Relaxed structures: amorphous SiO2/HfO2 with an oxide layer of 50% B and 50% Te

Each slab has the added oxide between SiO2 below and HfO2 above. Learned potentials melted, quenched and relaxed it. DFT then relaxed only its middle, for up to 12 steps.

A slab (B4Hf24O110Si24Te4), relaxed in r2SCAN:
166
Lattice="10.5 0 0 0 10.5 0 0 0 29" pbc="T T F"
O 3.56 4.599 5.143
O 1.228 3.155 5.346
O 6.222 5.467 5.398
O 5.62 2.829 5.47
O 1.014 5.761 5.496
O 0.452 0.403 5.741
Si 5.069 4.354 5.79
Si 2.032 4.522 5.795
O 8.871 6.285 5.811
O 6.392 0.08 5.854
O 6.923 8.059 5.919
O 0.21 8.219 6.001
Si 7.275 6.494 6.152
Si 0.953 1.858 6.307
Si 10.4 6.647 6.298
Si 6.131 1.59 6.422
Si 7.186 9.444 6.733
Si 10.399 9.663 6.674
O 8.786 9.761 6.844
O 2.431 1.623 6.917
O 7.603 1.926 6.981
O 10.278 2.245 7.361
O 4.848 4.446 7.397
O 2.263 4.556 7.407
O 5.017 1.381 7.575
O 8.531 4.134 7.737
O 7.056 6.276 7.744
Si 8.781 2.547 7.869
O 0.083 6.417 7.908
Si 3.51 1.493 8.109
O 0.661 9.747 8.119
O 6.623 9.384 8.269
Si 3.548 4.322 8.366
Si 7.683 5.137 8.675
O 3.064 0.186 8.918
O 3.448 2.837 9.013
O 4.924 7.733 9.217
Si 1.829 9.667 9.227
O 3.453 5.589 9.335
O 8.704 2.222 9.439
Si 10.449 5.787 9.381
O 2.397 8.156 9.394
O 0.752 4.37 9.65
O 8.863 5.701 9.619
Si 6.056 8.799 9.663
O 6.64 4.634 9.812
Si 3.577 7.118 9.83
O 7.729 0.05 10.517
O 7.125 7.993 10.55
O 1.165 10.229 10.591
Si 7.926 1.673 10.725
O 0.355 6.701 10.681
O 5.239 9.869 10.66
O 6.614 2.482 11.107
Si 1.031 3.897 11.209
O 1.201 2.293 11.333
Si 6.414 4.103 11.37
O 3.639 6.919 11.443
B 8.625 10.426 11.594
Si 1.644 0.792 11.711
O 4.89 4.532 11.69
O 3.273 0.702 11.88
O 2.326 4.603 11.857
O 8.966 1.227 11.959
O 10.222 4.494 11.979
Si 10.1 6.132 12.035
Si 7.782 8.055 12.032
Si 3.656 5.446 12.21
O 8.597 6.687 12.165
O 8.935 9.254 12.154
Te 4.574 9.899 12.436
O 7.322 4.429 12.653
O 0.987 0.26 13.089
O 5.623 0.767 13.168
O 6.688 8.405 13.16
O 0.347 6.62 13.353
O 3.751 5.805 13.768
Si 1.472 10.142 14.49
B 4.855 5.978 14.601
Hf 7.595 4.53 14.695
O 1.137 8.62 14.79
O 5.637 4.911 14.887
O 8.258 6.669 14.898
O 2.919 0.083 15
O 7.123 2.456 14.998
O 9.564 4.081 15.088
O 5.173 7.215 15.081
Hf 10.259 7.215 15.062
Te 5.663 1.331 15.153
O 6.824 10.32 15.336
Hf 6.893 8.129 15.359
Te 9.018 0.441 15.469
O 9.005 9.026 15.498
O 0.546 0.438 15.675
B 10.334 4.394 16.143
O 0.609 5.623 16.073
O 7.675 4.941 16.76
Hf 2.172 0.356 17.052
O 8.974 1.03 17.244
O 0.006 3.687 17.303
O 6.642 8.206 17.347
O 5.637 0.816 17.38
O 3.804 9.691 17.394
O 2.755 2.039 17.559
O 2.378 7.492 17.638
B 4.801 10.405 17.947
Hf 1.58 5.765 17.994
O 6.258 3.143 18.066
O 3.209 4.641 18.17
Te 6.638 4.955 18.277
O 9.761 9.18 18.289
O 10.008 6.006 18.36
O 1.601 10.154 18.806
Hf 9.552 0.483 19.115
Hf 2.853 8.572 19.21
Hf 6.315 1.56 19.256
Hf 2.69 3.122 19.25
Hf 9.846 3.844 19.273
Hf 6.403 8.576 19.265
O 5.01 10.212 19.296
Hf 9.784 7.625 19.358
O 7.601 10.29 19.419
O 8.029 4.713 19.49
O 0.595 2.041 19.63
O 8.321 2.112 19.741
O 1.171 4.563 19.669
O 4.606 7.615 19.744
O 4.464 2.215 19.863
O 1.244 7.386 19.861
O 7.886 7.375 19.869
O 2.777 3.413 21.459
O 6.279 3.417 21.456
O 9.771 3.42 21.46
O 2.793 8.662 21.452
O 6.286 8.666 21.452
O 9.779 8.667 21.459
O 2.782 0.887 21.648
O 6.286 0.89 21.647
O 9.784 0.889 21.651
O 2.785 6.135 21.652
O 6.285 6.138 21.655
O 9.785 6.141 21.662
Hf 1.033 2.003 21.942
Hf 4.533 2.004 21.937
Hf 8.033 2.009 21.939
Hf 1.038 7.251 21.942
Hf 4.537 7.253 21.939
Hf 8.034 7.257 21.944
Hf 2.783 4.667 23.045
Hf 6.282 4.667 23.044
Hf 9.781 4.668 23.049
Hf 2.787 9.915 23.037
Hf 6.286 9.918 23.037
Hf 9.784 9.92 23.042
O 1.027 3.371 23.415
O 4.532 3.373 23.412
O 8.026 3.375 23.417
O 1.042 8.621 23.409
O 4.541 8.624 23.41
O 8.031 8.626 23.416
O 1.035 0.562 23.468
O 4.534 0.566 23.462
O 8.037 0.569 23.465
O 1.037 5.813 23.474
O 4.531 5.817 23.47
O 8.032 5.818 23.474

A slab (B4Hf24O110Si24Te4), relaxed in r2SCAN:
166
Lattice="10.5 0 0 0 10.5 0 0 0 29" pbc="T T F"
O 8.038 7.598 5.06
O 1.297 8.131 5.146
O 9.515 9.741 5.083
O 1.598 0.231 5.31
O 1.614 5.299 5.263
O 8.597 4.931 5.446
O 6.602 9.758 5.539
O 2.584 2.646 5.56
Si 0.568 9.525 5.643
Si 8.099 9.102 5.69
O 4.185 0.449 6.021
Si 8.619 6.443 6.024
Si 1.216 6.733 5.987
Si 2.69 1.112 6.143
O 0.085 3.268 6.058
Si 1.607 3.85 6.068
O 10.165 6.702 6.426
Si 9.147 3.828 6.521
O 7.977 2.748 6.687
Si 5.559 10.349 6.679
O 2.138 6.81 7.322
O 8.351 9.051 7.302
O 0.426 9.484 7.27
O 6.371 1.012 7.426
O 7.773 6.522 7.397
O 2.039 4.202 7.586
O 2.243 1.185 7.712
O 9.152 0.88 7.887
Si 7.746 1.691 7.883
O 5.19 9.317 7.911
O 9.245 4.48 8.03
Si 9.56 9.828 8.057
Si 2.451 5.575 8.334
Si 8.066 5.465 8.577
O 4.051 5.562 8.58
O 6.657 4.666 8.657
O 4.247 0.862 9.322
Si 2.65 1.098 9.298
Si 5.045 9.954 9.393
O 7.613 2.125 9.46
Si 5.326 5.083 9.518
O 1.428 5.685 9.573
O 9.63 9.297 9.577
O 6.479 10.358 9.947
O 8.482 6.101 9.973
O 2.001 10.247 10.001
O 2.428 2.451 10.213
O 4.694 3.833 10.303
O 4.251 8.964 10.386
O 5.941 6.147 10.649
Si 7.226 1.089 10.655
O 7.494 8.318 10.909
Si 2.73 9.104 10.96
Si 8.83 9.249 10.983
Si 3.348 3.467 11.138
Si 1.616 6.064 11.133
Si 7.421 6.712 11.052
O 2.191 7.582 11.068
O 8.477 0.298 11.373
O 2.597 4.84 11.626
O 6.338 1.832 11.741
O 0.302 6.107 12.074
O 9.737 8.532 12.131
O 3.919 2.752 12.47
O 8.158 6.39 12.479
O 2.676 9.669 12.469
Si 9.661 7.02 12.793
Si 5.323 2.105 12.976
O 0.125 2.495 13.566
O 4.955 0.786 13.775
O 6.196 3.169 13.893
O 5.232 8.704 14.009
Te 0.042 0.795 14.181
Hf 3.541 9.871 14.171
O 8.284 1.258 14.419
O 9.868 7.101 14.366
Te 7.987 3.084 14.585
O 2.158 0.719 14.879
Te 6.731 9.297 14.938
O 2.816 8.481 15.464
O 6.847 7.55 15.636
O 1.555 3.687 15.683
B 9.841 7.546 15.683
O 3.916 2.602 15.876
O 9.771 8.911 15.926
O 0.06 1.069 16.104
Te 3.139 4.561 16.165
O 5.797 10.376 16.194
O 7.262 2.916 16.361
O 6.931 5.367 16.359
Hf 2.001 1.878 16.604
O 9.921 6.645 16.688
B 7.008 6.697 16.709
Si 2.681 7.833 16.919
Hf 5.323 1.676 17.049
O 2.185 6.224 16.973
B 6.953 4.2 17.188
Hf 10.207 9.951 17.602
O 5.629 3.779 17.695
O 3.483 1.01 17.828
O 2.789 3.727 17.843
O 1.417 8.45 17.814
O 7.18 7.237 17.922
O 3.909 8.022 17.922
O 8.561 0.376 18.048
O 7.828 4.328 18.315
O 0.833 1.215 18.377
Hf 0.285 6.663 18.504
O 5.842 1.166 18.899
O 9.64 8.471 18.875
O 0.405 4.604 18.954
B 0.524 2 19.467
O 4.158 5.603 19.507
Hf 7.719 0.976 19.684
Hf 5.685 4.375 19.652
Hf 2.529 4.475 19.715
Hf 7.901 7.743 19.686
O 9.718 2.263 19.83
Hf 3.187 8.284 19.803
Hf 3.783 0.904 19.886
Hf 9.022 4.275 19.854
O 9.341 6.271 19.909
O 4.218 2.991 20.076
O 1.793 6.477 20.104
O 1.607 2.523 20.192
O 4.566 9.638 20.167
O 2.011 9.816 20.204
O 7.16 2.911 20.342
O 6.803 6.046 20.334
O 7.287 9.629 20.279
O 3.002 0.958 21.904
O 8.252 0.958 21.908
O 2.999 4.458 21.906
O 8.252 4.458 21.91
O 3.002 7.958 21.902
O 8.254 7.957 21.908
O 0.473 0.958 22.096
O 5.724 0.958 22.1
O 0.472 4.459 22.1
O 5.722 4.456 22.1
O 0.473 7.958 22.099
O 5.726 7.957 22.099
Hf 1.588 2.709 22.387
Hf 6.84 2.708 22.392
Hf 1.587 6.209 22.386
Hf 6.839 6.206 22.39
Hf 1.589 9.708 22.385
Hf 6.84 9.707 22.39
Hf 4.252 0.956 23.49
Hf 9.505 0.956 23.491
Hf 4.251 4.455 23.49
Hf 9.502 4.457 23.494
Hf 4.252 7.957 23.487
Hf 9.503 7.958 23.492
O 0.15 2.706 23.914
O 2.957 2.709 23.862
O 5.399 2.707 23.917
O 8.208 2.71 23.867
O 0.149 6.208 23.915
O 2.956 6.212 23.861
O 5.397 6.205 23.912
O 8.207 6.209 23.866
O 0.15 9.708 23.913
O 2.958 9.711 23.86
O 5.399 9.706 23.913
O 8.208 9.71 23.865

A slab (B4Hf24O110Si24Te4), relaxed in r2SCAN:
166
Lattice="10.5 0 0 0 10.5 0 0 0 29" pbc="T T F"
O 3.55 8.438 5.009
O 6.117 7.909 5.07
O 8.722 7.001 5.241
O 0.806 8.001 5.203
O 2.307 5.9 5.45
Si 2.321 7.546 5.631
O 5.354 0.035 5.668
O 6.654 5.325 5.711
Si 4.986 8.916 5.695
Si 7.18 6.887 5.801
O 6.625 2.439 6.072
Si 10.06 7.42 6.107
O 7.717 10.283 6.537
Si 6.469 0.862 6.593
O 0.992 3.598 6.644
Si 6.401 3.985 6.654
Si 1.484 5.181 6.698
O 0.138 6.085 6.868
O 4.889 4.062 7.223
O 2.421 7.739 7.246
O 9.618 8.591 7.159
O 7.299 7.582 7.287
O 4.834 8.659 7.302
Si 8.091 9.01 7.524
O 7.447 4.266 7.853
O 2.571 5.163 7.924
Si 1.266 2.675 7.979
O 0.709 1.144 8.091
Si 3.432 8.661 8.096
O 2.777 10.134 8.088
O 6.251 1.048 8.217
O 2.889 2.609 8.17
Si 3.678 4.028 8.29
O 7.817 9.59 9.027
Si 1.493 10.488 9.039
O 0.487 3.645 9.081
O 3.893 7.614 9.295
Si 7.272 4.854 9.361
Si 6.958 0.386 9.534
O 6.278 6.157 9.469
O 0.805 9.068 9.451
O 0.289 6.455 9.588
O 4.154 4.745 9.665
Si 10.393 4.911 9.94
O 8.776 5.042 9.87
Si 4.697 6.29 9.891
O 7.882 1.473 10.335
O 6.61 3.745 10.333
O 2.099 0.518 10.462
Si 0.549 7.788 10.486
O 5.791 10.496 10.609
Si 7.31 2.682 11.311
O 1.839 7.273 11.334
O 0.334 4.552 11.453
O 4.477 6.585 11.465
O 9.978 8.293 11.579
O 3.545 9.08 11.775
O 10.482 1.527 11.868
Si 2.735 10.479 11.857
Si 3.253 7.497 12.02
Si 5.474 0.627 12.088
O 3.906 0.989 12.31
O 6.189 2.047 12.271
O 8.356 3.369 12.314
Hf 10.215 3.31 12.802
Te 10.263 0.165 13.145
O 7.851 8.644 13.089
O 1.641 10.31 13.066
O 6.07 10.163 13.236
Te 9.161 7.226 13.354
B 6.534 8.874 13.375
O 3.195 7.099 13.591
O 5.683 7.919 13.759
O 0.376 4.39 14.326
O 10.267 1.575 14.437
O 7.905 6.081 14.423
Si 4.528 7.068 14.503
O 10.041 8.234 14.642
O 5.227 5.611 14.71
Si 6.721 5.602 15.399
O 2.354 3.242 15.742
Si 0.925 4.104 15.79
O 4.167 7.78 15.901
Te 4.678 0.37 16.174
O 8.321 0.377 16.205
O 0.916 10.368 16.209
O 7.012 4.277 16.257
O 6.415 9.406 16.455
Hf 10.025 1.241 16.71
O 10.444 3.145 16.658
O 1.234 5.422 16.661
O 6.597 6.644 16.68
O 5.909 1.518 16.943
B 2.854 2.746 16.895
Te 0.724 8.637 16.889
O 3.306 1.474 17.028
B 7.46 10.162 16.963
Hf 5.291 7.869 17.531
O 4.202 9.778 17.638
O 9.669 9.037 17.837
O 2.844 3.449 18.096
Hf 7.213 4.972 18.159
O 8.803 6.119 18.178
O 3.47 6.601 18.253
O 8.151 3.074 18.363
O 7.5 10.306 18.36
Hf 1.868 5.302 18.504
O 1.76 9.214 18.539
O 10.082 1.22 18.796
Hf 6.667 1.72 18.819
O 5.646 3.501 19.145
O 5.959 6.285 19.074
O 0.907 6.983 19.103
O 0.348 4.431 19.587
B 1.319 8.294 19.622
O 4.978 8.552 19.607
Hf 3.583 10.047 19.641
O 4.998 1.067 19.721
Hf 9.127 9.961 19.735
Hf 3.879 2.884 19.872
Hf 9.459 3.074 19.866
Hf 9.445 6.675 19.898
Hf 4.33 6.677 20.026
O 2.619 1.293 20.342
O 3.099 4.834 20.303
O 8.234 4.803 20.347
O 8.139 8.225 20.309
O 0.16 8.713 20.311
O 8.034 1.304 20.391
O 2.58 8.226 20.417
O 3.96 3.043 22.016
O 9.209 3.04 22.015
O 3.961 6.532 22.015
O 9.209 6.537 22.014
O 3.963 10.033 22.01
O 9.215 10.035 22.014
O 1.43 3.036 22.205
O 6.681 3.037 22.209
O 1.431 6.535 22.206
O 6.682 6.535 22.211
O 1.435 10.036 22.213
O 6.686 10.034 22.203
Hf 2.547 1.287 22.495
Hf 7.798 1.287 22.491
Hf 2.55 4.786 22.497
Hf 7.799 4.786 22.497
Hf 2.55 8.284 22.493
Hf 7.802 8.285 22.496
Hf 5.212 3.036 23.601
Hf 10.461 3.036 23.599
Hf 5.212 6.534 23.602
Hf 10.463 6.535 23.6
Hf 5.215 10.033 23.594
Hf 10.462 10.034 23.602
O 1.106 1.287 24.024
O 3.916 1.288 23.966
O 6.357 1.283 24.016
O 9.163 1.289 23.967
O 1.11 4.783 24.023
O 3.917 4.793 23.975
O 6.361 4.782 24.026
O 9.167 4.793 23.972
O 1.112 8.283 24.022
O 3.919 8.286 23.965
O 6.362 8.287 24.023
O 9.169 8.287 23.972

A slab (B4Hf24O110Si24Te4), relaxed in r2SCAN:
166
Lattice="10.5 0 0 0 10.5 0 0 0 29" pbc="T T F"
O 10.174 3.996 5.128
O 0.719 6.55 5.196
O 10.313 9.225 5.288
O 7.575 3.194 5.429
O 9.475 1.37 5.519
O 2.319 4.42 5.506
O 6.128 1.006 5.606
Si 9.132 2.937 5.836
O 4.923 3.544 5.78
Si 0.816 5 5.76
Si 0.765 8.012 5.899
O 4.152 6.164 6.048
O 2.261 8.677 5.959
Si 6.217 2.586 6.107
Si 10.264 0.127 6.173
O 5.412 8.695 6.182
Si 3.755 4.588 6.279
O 3.888 0.28 6.359
O 1.303 0.606 6.388
Si 5.433 10.312 6.5
Si 2.505 10.096 6.761
Si 4.936 7.294 6.925
O 9.269 3.171 7.44
O 0.504 5.069 7.358
O 6.242 6.45 7.372
O 0.287 7.834 7.444
O 9.679 10.195 7.635
O 6.409 2.52 7.732
O 3.454 4.271 7.843
O 8.171 8.088 7.793
O 6.099 10.469 7.983
Si 9.75 4.507 8.225
O 4.032 7.667 8.229
Si 9.619 8.668 8.193
O 8.523 5.543 8.351
Si 7.463 6.754 8.365
O 2.544 9.824 8.354
Si 6.594 1.3 8.793
Si 3.315 8.729 9.29
Si 3.163 4.146 9.399
O 1.963 3.074 9.617
O 5.244 1.44 9.656
O 10.14 4.133 9.762
O 9.672 8.566 9.759
O 7.801 1.291 9.859
O 6.992 6.812 9.931
O 2.095 8.084 10.145
O 2.82 5.526 10.192
O 4.357 3.661 10.36
O 4.369 9.347 10.369
Si 0.757 3.372 10.656
Si 4.879 2.29 10.962
O 0.262 1.978 11.293
Si 9.439 8.791 11.318
Si 7.272 1.36 11.455
Si 7.329 6.795 11.517
O 9.867 10.3 11.601
O 6.415 0.015 11.705
B 9.779 1.141 11.693
O 6.295 2.626 11.708
Si 1.66 8.143 11.703
Si 4.784 10.178 11.74
O 4.037 1.187 11.801
Si 2.618 5.381 11.815
O 8.009 8.255 11.843
O 1.343 4.32 11.883
O 8.51 5.713 11.951
O 0.061 7.837 11.967
O 8.632 1.628 12.277
O 6.021 6.437 12.374
O 2.261 6.819 12.436
O 2.004 9.511 12.397
O 3.879 4.905 12.707
O 4.506 9.41 13.092
Si 5.106 5.66 13.489
Te 9.608 5.797 13.518
O 9.427 3.933 13.744
O 5.904 4.444 14.245
Hf 2.828 9.697 14.245
O 4.483 6.747 14.501
O 8.266 6.348 14.681
Te 10.018 2.387 14.883
O 0.925 9.708 14.956
O 3.262 0.801 15.218
O 8.182 2.149 15.181
B 4.89 7.787 15.324
B 10.238 9.68 15.566
O 6.167 7.879 15.741
O 9.536 8.523 15.717
O 3.915 8.714 15.684
Te 7.047 4.262 15.793
O 6.001 0.225 16.135
O 9.655 0.365 16.098
O 0.063 3.588 16.219
Hf 7.965 7.606 16.441
Hf 7.626 0.9 16.832
O 6.289 2.777 16.752
Hf 4.158 0.218 16.856
O 5.921 5.284 16.893
O 8.459 6.076 17.633
O 7.797 9.278 17.708
O 3.939 2.076 17.914
O 8.851 2.431 17.916
O 3.522 5.189 17.898
O 2.422 10.022 17.875
Hf 4.984 3.876 18.135
O 0.96 1.799 18.275
Hf 0.04 3.696 18.301
O 4.899 9.24 18.374
O 0.607 5.727 18.554
Te 0.325 0.055 18.71
O 6.815 0.897 18.864
O 6.736 4.047 19.338
B 0.326 6.877 19.279
Hf 6.596 9.297 19.291
Hf 2.634 5.646 19.525
Hf 7.9 5.802 19.521
O 1.462 7.634 19.457
Hf 2.761 1.988 19.59
Hf 7.893 2.363 19.644
O 1.627 3.733 19.586
Hf 3.126 9.1 19.56
O 6.803 7.375 19.66
O 9.634 7.086 19.92
O 9.416 0.676 19.95
O 4.098 3.785 20.02
O 9.319 3.97 19.955
O 1.551 0.179 20.137
O 4.101 0.397 20.127
O 3.929 7.275 20.06
O 2.924 2.139 21.674
O 8.175 2.141 21.679
O 2.916 5.625 21.677
O 8.166 5.625 21.679
O 2.923 9.129 21.676
O 8.175 9.129 21.677
O 0.198 2.131 21.869
O 5.449 2.134 21.872
O 0.192 5.627 21.874
O 5.442 5.633 21.878
O 0.199 9.126 21.866
O 5.445 9.13 21.873
Hf 4.334 0.383 22.161
Hf 9.585 0.378 22.159
Hf 4.328 3.882 22.164
Hf 9.575 3.878 22.165
Hf 4.328 7.38 22.165
Hf 9.58 7.376 22.162
Hf 1.666 2.13 23.257
Hf 6.917 2.133 23.262
Hf 1.661 5.626 23.261
Hf 6.912 5.631 23.265
Hf 1.665 9.126 23.257
Hf 6.915 9.13 23.259
O 2.957 0.382 23.625
O 8.208 0.383 23.626
O 2.952 3.879 23.635
O 8.202 3.882 23.64
O 2.953 7.378 23.632
O 8.205 7.378 23.63
O 0.518 0.376 23.684
O 5.768 0.382 23.687
O 0.511 3.877 23.691
O 5.761 3.882 23.693
O 0.514 7.379 23.689
O 5.764 7.385 23.695

A slab (B4Hf24O110Si24Te4), relaxed in r2SCAN:
166
Lattice="10.5 0 0 0 10.5 0 0 0 29" pbc="T T F"
O 3.506 0.895 5.05
O 6.03 0.002 5.178
O 0.724 1.404 5.201
O 8.492 1.073 5.279
O 3.828 8.836 5.489
Si 4.524 10.298 5.714
Si 2.151 1.126 5.933
Si 7.138 0.727 6.123
Si 9.848 1.529 6.058
O 7.426 4.479 6.107
O 1.508 7.546 6.051
O 4.62 3.964 6.163
O 1.972 4.996 6.26
O 9.909 5.659 6.341
O 9.697 3.078 6.465
Si 2.565 8.672 6.534
O 6.497 2.115 6.694
Si 0.924 6.165 6.725
O 1.912 10.171 6.655
O 2.488 2.455 6.829
Si 6.124 3.7 6.766
Si 3.104 3.962 6.83
Si 8.919 4.444 6.813
O 7.571 10.186 7.307
O 4.598 0.019 7.352
O 9.974 0.565 7.371
O 3.237 8.404 8.008
Si 8.942 10.105 8.189
O 6.092 4.233 8.309
O 3.309 4.565 8.295
O 0.801 6.593 8.294
O 8.658 4.427 8.431
O 9.435 8.549 8.424
Si 4.135 9.627 8.636
Si 4.694 4.253 9.233
Si 0.215 7.872 9.173
O 1.073 9.225 9.371
O 3.218 0.11 9.499
O 5.371 9.209 9.544
O 8.653 0.134 9.692
O 4.29 2.879 10.001
Si 8.553 3.942 9.953
O 1.013 1.225 10.245
O 9.556 2.696 10.289
O 1.033 4.301 10.296
Si 1.847 10.32 10.264
O 7.116 3.33 10.414
O 4.926 5.346 10.4
O 0.221 7.125 10.634
O 8.918 5.121 10.999
Te 1.777 5.997 11.015
Si 5.609 9.034 11.143
Si 8.217 10.375 11.232
Te 0.632 2.725 11.34
O 7.195 9.125 11.327
O 5.026 7.604 11.495
Si 3.959 2.718 11.603
O 2.088 9.532 11.672
O 7.455 1.159 11.828
Si 5.316 6.064 11.815
O 3.068 1.406 11.879
Si 6.957 2.668 11.909
O 2.914 3.862 12.095
O 4.868 10.095 12.126
O 9.457 9.994 12.182
O 5.404 2.744 12.347
O 6.853 5.957 12.269
Si 8.236 5.162 12.487
O 1.441 5.892 12.782
O 7.877 3.604 12.876
O 4.416 5.714 13.089
Te 3.182 10.245 13.074
O 9.242 5.805 13.526
O 3.4 8.316 13.623
Si 9.406 9.722 13.816
Hf 2.771 4.706 14.119
O 8.805 8.224 14.208
O 0.533 9.694 14.188
O 8.598 0.33 14.603
O 0.139 2.059 14.745
O 3.602 3.007 14.734
O 1.002 4.295 14.82
Si 9.506 6.846 14.762
Te 4.612 7.431 14.757
B 0.09 3.335 15.136
O 0.488 7.356 15.212
O 3.327 6.248 15.393
O 3.94 0.761 15.512
B 4.267 2.148 15.559
Si 0.787 8.914 15.617
O 9.471 3.694 15.932
O 4.852 9.057 15.903
O 9.014 6.054 16.094
Hf 9.49 1.179 16.3
O 2.189 9.1 16.333
O 5.257 2.523 16.374
B 4.179 10.212 16.358
O 10.146 9.672 16.561
B 9.604 4.906 16.659
O 7.336 8.341 17.416
O 0.251 1.914 17.607
O 8.1 0.58 17.657
O 10.395 4.931 17.746
O 4.118 10.263 17.734
O 7.243 4.533 17.866
O 4.015 4.675 17.969
O 3.98 7.501 17.968
Hf 5.588 3.53 18.065
O 0.412 7.834 18.196
Hf 9.071 8.795 18.216
Hf 5.646 8.617 18.303
Hf 2.28 8.502 18.362
O 5.691 1.866 19.24
Hf 0.512 2.76 19.343
O 8.893 7.069 19.316
Hf 4.035 5.956 19.425
O 2.35 1.922 19.476
Hf 7.509 5.636 19.51
Hf 0.308 6.047 19.454
O 5.882 7.002 19.459
Hf 3.879 0.801 19.592
Hf 7.667 0.98 19.591
O 2.214 6.91 19.646
O 9.171 2.081 19.886
O 1.64 4.435 19.864
O 2.499 9.731 19.859
O 5.672 9.829 19.89
O 8.852 9.783 19.889
O 5.644 4.535 19.991
O 9.254 4.64 20.033
O 0.39 0.497 21.607
O 3.885 0.495 21.611
O 7.389 0.496 21.613
O 0.391 5.746 21.603
O 3.877 5.747 21.604
O 7.381 5.746 21.599
O 0.391 3.22 21.806
O 3.888 3.219 21.804
O 7.393 3.221 21.801
O 0.385 8.471 21.799
O 3.884 8.47 21.805
O 7.386 8.47 21.796
Hf 2.139 4.337 22.092
Hf 5.638 4.336 22.085
Hf 9.142 4.335 22.088
Hf 2.134 9.588 22.092
Hf 5.636 9.588 22.095
Hf 9.137 9.588 22.091
Hf 0.391 1.748 23.195
Hf 3.89 1.75 23.195
Hf 7.391 1.753 23.195
Hf 0.385 7.002 23.188
Hf 3.882 6.998 23.189
Hf 7.383 7 23.184
O 2.137 0.457 23.567
O 5.639 0.458 23.568
O 9.144 0.457 23.565
O 2.141 2.899 23.622
O 5.642 2.9 23.614
O 9.14 2.9 23.622
O 2.135 5.708 23.565
O 5.632 5.707 23.554
O 9.135 5.709 23.555
O 5.636 8.147 23.617
O 9.132 8.15 23.616
O 2.131 8.15 23.618
